Relaxed structures: P-6m2 MoC(10-10) on R-3 MgPSe3(0001)

13 cells of MoC(10-10) on 3 of MgPSe3(0001), with [2-42-3] along [1-210]; the film is strained by +4.6% and −4.8% in the plane and +0.1% along its normal. The learned potential PET-MAD placed the film on the substrate, for up to three pairs of terminations. DFT then relaxed up to 6 Å on each side of the interface, with the rest of the substrate held and the rest of the film rigid, and the same atoms of each slab alone.

The interface (65 C, 18 Mg, 65 Mo, 18 P and 54 Se atoms), relaxed in r2SCAN+rVV10:
220
Lattice="6.3918 0 0 -3.1959 16.6064 0 0 0 44.8" pbc="T T F"
Se 4.251 0.018 7.249
Se 1.085 1.837 7.249
Se 4.244 3.675 7.249
Se 1.055 5.553 7.249
Se 4.281 7.373 7.249
Se 1.048 9.21 7.249
Se 4.251 11.089 7.249
Se 1.085 12.908 7.249
Se -2.148 14.746 7.249
P 3.195 1.844 7.851
P -0.001 7.38 7.851
P 3.195 12.915 7.851
Mg 6.388 0.001 8.973
Mg -0.004 3.691 8.956
Mg 3.192 5.537 8.973
Mg 3.192 9.227 8.956
Mg -0.004 11.072 8.973
Mg -0.004 14.762 8.956
P 3.195 1.847 10.065
P -0.001 7.382 10.065
P 3.195 12.918 10.065
Se 2.148 0.017 10.671
Se 5.304 1.856 10.674
Se 2.131 3.669 10.67
Se -1.048 5.552 10.671
Se 2.108 7.391 10.674
Se -1.065 9.204 10.67
Se 2.148 11.088 10.671
Se -1.088 12.927 10.674
Se 2.131 14.739 10.67
Se 1.035 1.837 13.957
Se 4.269 3.72 13.957
Se 1.087 5.513 13.957
Se 4.231 7.373 13.957
Se 1.073 9.256 13.957
Se -2.109 11.049 13.957
Se 1.035 12.908 13.957
Se -2.122 14.791 13.957
Se 1.087 16.584 13.957
P 0 0 14.561
P 3.196 5.535 14.561
P 0 11.071 14.561
Mg 3.196 1.845 15.644
Mg 0 7.381 15.644
Mg 3.196 12.916 15.644
Mg 0 3.69 15.694
Mg 3.196 9.226 15.694
Mg 0 14.761 15.694
P 0 0 16.777
P 3.196 5.535 16.777
P 0 11.071 16.777
Se 2.109 0.022 17.381
Se 5.318 1.815 17.381
Se 2.161 3.698 17.381
Se 5.305 5.558 17.381
Se 2.122 7.351 17.381
Se -1.035 9.234 17.381
Se 2.109 11.093 17.381
Se -1.073 12.886 17.381
Se 2.161 14.769 17.381
Se 1.153 12.886 20.276
Se -2.001 14.761 20.426
Se 3.953 10.655 20.563
Se 1.177 16.517 20.648
P 0.097 14.664 21.058
Se 1.11 1.879 21.184
Se 4.337 3.535 21.447
Se 1.061 8.892 21.387
Se 4.182 7.239 21.52
Se 0.936 5.388 21.573
Mg -0.154 11.107 21.663
Mg 3.325 12.838 21.871
P 3.198 9.18 22.144
P 0.023 3.486 22.315
Mg -3.076 16.347 22.393
Mg 3.35 1.443 22.634
Mg 3.104 5.293 23.001
Mg -0.116 7.306 23.156
P 0.106 14.384 23.256
Se -1.035 12.541 23.697
Se 2.217 14.205 23.836
Se -0.976 16.09 24.096
Se 5.349 1.044 24.417
Se 5.251 5.316 24.834
P -0.125 3.053 24.939
Se 2.218 3.481 24.911
Se 3.063 10.418 24.927
Se 1.962 6.919 24.984
P 4.095 8.304 25.057
Se -0.078 9.582 25.099
C -0.262 2.943 26.744
C 2.435 4.097 26.768
C 5.142 5.443 26.783
C 4.173 8.039 26.822
C 3.201 10.569 26.844
C 1.454 6.711 26.859
C 0.484 9.269 26.896
C 0.748 0.355 27.04
C -0.471 11.845 27.047
C 2.219 13.081 27.01
C -1.478 14.38 27.013
C 1.238 15.653 27.013
C 3.409 1.627 27.059
Mo 5.262 0.936 27.582
Mo 1.565 2.193 27.622
Mo 4.268 3.47 27.602
Mo 0.599 4.785 27.58
Mo 3.301 6.059 27.561
Mo -0.382 7.366 27.598
Mo 2.335 8.651 27.619
Mo -1.331 9.97 27.632
Mo 1.359 11.252 27.633
Mo -2.323 12.518 27.62
Mo 0.379 13.766 27.63
Mo 3.082 15.028 27.628
Mo -0.611 16.294 27.633
C 3.803 4.811 29.246
C 2.089 0.977 29.324
C 4.799 2.26 29.284
C 1.1 3.538 29.266
C 0.113 6.079 29.256
C 2.822 7.354 29.257
C -0.863 8.63 29.276
C 1.842 9.906 29.285
C -1.854 11.186 29.303
C 0.852 12.47 29.323
C 3.564 13.748 29.322
C -0.122 15.032 29.324
C 2.582 16.312 29.313
Mo 3.936 0.339 30.127
Mo 0.238 1.613 30.126
Mo 2.945 2.892 30.117
Mo -0.744 4.17 30.103
Mo 1.959 5.445 30.094
Mo 4.665 6.72 30.095
Mo 0.981 7.998 30.105
Mo 3.686 9.277 30.11
Mo 0.001 10.554 30.123
Mo 2.703 11.837 30.129
Mo -0.984 13.114 30.135
Mo 1.722 14.392 30.134
Mo -1.971 15.666 30.131
C 0.735 0.335 31.796
C 3.439 1.613 31.796
C -0.249 2.89 31.796
C 2.455 4.167 31.796
C 5.16 5.445 31.796
C 1.472 6.722 31.796
C 4.176 8 31.796
C 0.489 9.277 31.796
C 3.193 10.555 31.796
C -0.494 11.832 31.796
C 2.21 13.109 31.796
C -1.478 14.387 31.796
C 1.226 15.664 31.796
Mo 5.28 0.977 32.637
Mo 1.592 2.254 32.637
Mo 4.296 3.532 32.637
Mo 0.609 4.809 32.637
Mo 3.313 6.086 32.637
Mo -0.374 7.364 32.637
Mo 2.33 8.641 32.637
Mo -1.358 9.919 32.637
Mo 1.346 11.196 32.637
Mo -2.341 12.473 32.637
Mo 0.363 13.751 32.637
Mo 3.067 15.028 32.637
Mo -0.62 16.306 32.637
C 2.084 0.974 34.311
C 4.788 2.251 34.311
C 1.101 3.529 34.311
C 3.805 4.806 34.311
C 0.117 6.083 34.311
C 2.821 7.361 34.311
C -0.866 8.638 34.311
C 1.838 9.916 34.311
C -1.849 11.193 34.311
C 0.855 12.47 34.311
C 3.559 13.748 34.311
C -0.129 15.025 34.311
C 2.576 16.303 34.311
Mo 3.928 0.338 35.162
Mo 0.24 1.616 35.162
Mo 2.945 2.893 35.162
Mo -0.743 4.171 35.162
Mo 1.961 5.448 35.162
Mo 4.665 6.726 35.162
Mo 0.978 8.003 35.162
Mo 3.682 9.28 35.162
Mo -0.005 10.558 35.162
Mo 2.699 11.835 35.162
Mo -0.989 13.113 35.162
Mo 1.715 14.39 35.162
Mo -1.972 15.667 35.162
C 0.731 0.334 36.871
C 3.435 1.611 36.871
C -0.253 2.889 36.871
C 2.451 4.166 36.871
C 5.156 5.443 36.871
C 1.468 6.721 36.871
C 4.172 7.998 36.871
C 0.485 9.276 36.871
C 3.189 10.553 36.871
C -0.499 11.831 36.871
C 2.206 13.108 36.871
C -1.482 14.385 36.871
C 1.222 15.663 36.871
Mo 5.28 0.975 37.583
Mo 1.592 2.252 37.583
Mo 4.296 3.53 37.583
Mo 0.609 4.807 37.583
Mo 3.313 6.084 37.583
Mo -0.375 7.362 37.583
Mo 2.33 8.639 37.583
Mo -1.358 9.917 37.583
Mo 1.346 11.194 37.583
Mo -2.341 12.472 37.583
Mo 0.363 13.749 37.583
Mo 3.067 15.026 37.583
Mo -0.62 16.304 37.583

The strained slab of P-6m2 MoC(10-10) alone (65 C and 65 Mo atoms), relaxed in r2SCAN+rVV10:
130
Lattice="6.3918 0 0 -3.1959 16.6064 0 0 0 24" pbc="T T F"
C 0.747 0.321 6.655
C 3.451 1.599 6.655
C -0.237 2.876 6.655
C 2.468 4.153 6.655
C 5.172 5.431 6.655
C 1.484 6.708 6.655
C 4.189 7.986 6.655
C 0.501 9.263 6.655
C 3.205 10.54 6.655
C -0.482 11.818 6.655
C 2.222 13.095 6.655
C -1.466 14.373 6.655
C 1.238 15.65 6.655
Mo 5.295 0.96 7.261
Mo 1.607 2.237 7.261
Mo 4.311 3.515 7.261
Mo 0.624 4.792 7.261
Mo 3.328 6.069 7.261
Mo -0.36 7.347 7.261
Mo 2.345 8.624 7.261
Mo -1.343 9.902 7.261
Mo 1.361 11.179 7.261
Mo -2.326 12.457 7.261
Mo 0.378 13.734 7.261
Mo 3.082 15.011 7.261
Mo -0.605 16.289 7.261
C 2.1 0.959 8.969
C 4.804 2.237 8.969
C 1.116 3.514 8.969
C 3.82 4.792 8.969
C 0.133 6.069 8.969
C 2.837 7.346 8.969
C -0.851 8.624 8.969
C 1.854 9.901 8.969
C -1.834 11.179 8.969
C 0.87 12.456 8.969
C 3.575 13.733 8.969
C -0.113 15.011 8.969
C 2.591 16.288 8.969
Mo 3.943 0.321 9.79
Mo 0.256 1.599 9.79
Mo 2.96 2.876 9.79
Mo -0.728 4.153 9.79
Mo 1.977 5.431 9.79
Mo 4.681 6.708 9.79
Mo 0.993 7.986 9.79
Mo 3.697 9.263 9.79
Mo 0.01 10.54 9.79
Mo 2.714 11.818 9.79
Mo -0.974 13.095 9.79
Mo 1.731 14.373 9.79
Mo -1.957 15.65 9.79
C 0.749 0.32 11.47
C 3.453 1.598 11.47
C -0.235 2.875 11.47
C 2.47 4.152 11.47
C 5.174 5.43 11.47
C 1.486 6.707 11.47
C 4.191 7.985 11.47
C 0.503 9.262 11.47
C 3.207 10.54 11.47
C -0.48 11.817 11.47
C 2.224 13.094 11.47
C -1.464 14.372 11.47
C 1.241 15.649 11.47
Mo 5.294 0.962 12.312
Mo 1.606 2.239 12.312
Mo 4.311 3.517 12.312
Mo 0.623 4.794 12.312
Mo 3.327 6.071 12.312
Mo -0.36 7.349 12.312
Mo 2.344 8.626 12.312
Mo -1.344 9.904 12.312
Mo 1.36 11.181 12.312
Mo -2.327 12.458 12.312
Mo 0.377 13.736 12.312
Mo 3.081 15.013 12.312
Mo -0.606 16.291 12.312
C 2.098 0.959 13.985
C 4.802 2.236 13.985
C 1.115 3.513 13.985
C 3.819 4.791 13.985
C 0.131 6.068 13.985
C 2.836 7.346 13.985
C -0.852 8.623 13.985
C 1.852 9.9 13.985
C -1.835 11.178 13.985
C 0.869 12.455 13.985
C 3.573 13.733 13.985
C -0.114 15.01 13.985
C 2.59 16.288 13.985
Mo 3.942 0.323 14.836
Mo 0.254 1.601 14.836
Mo 2.959 2.878 14.836
Mo -0.729 4.156 14.836
Mo 1.975 5.433 14.836
Mo 4.679 6.71 14.836
Mo 0.992 7.988 14.836
Mo 3.696 9.265 14.836
Mo 0.009 10.543 14.836
Mo 2.713 11.82 14.836
Mo -0.975 13.098 14.836
Mo 1.729 14.375 14.836
Mo -1.958 15.652 14.836
C 0.745 0.319 16.545
C 3.449 1.596 16.545
C -0.239 2.874 16.545
C 2.466 4.151 16.545
C 5.17 5.428 16.545
C 1.482 6.706 16.545
C 4.186 7.983 16.545
C 0.499 9.261 16.545
C 3.203 10.538 16.545
C -0.484 11.815 16.545
C 2.22 13.093 16.545
C -1.468 14.37 16.545
C 1.236 15.648 16.545
Mo 5.294 0.96 17.257
Mo 1.606 2.237 17.257
Mo 4.31 3.514 17.257
Mo 0.623 4.792 17.257
Mo 3.327 6.069 17.257
Mo -0.36 7.347 17.257
Mo 2.344 8.624 17.257
Mo -1.344 9.902 17.257
Mo 1.36 11.179 17.257
Mo -2.327 12.456 17.257
Mo 0.377 13.734 17.257
Mo 3.081 15.011 17.257
Mo -0.606 16.289 17.257
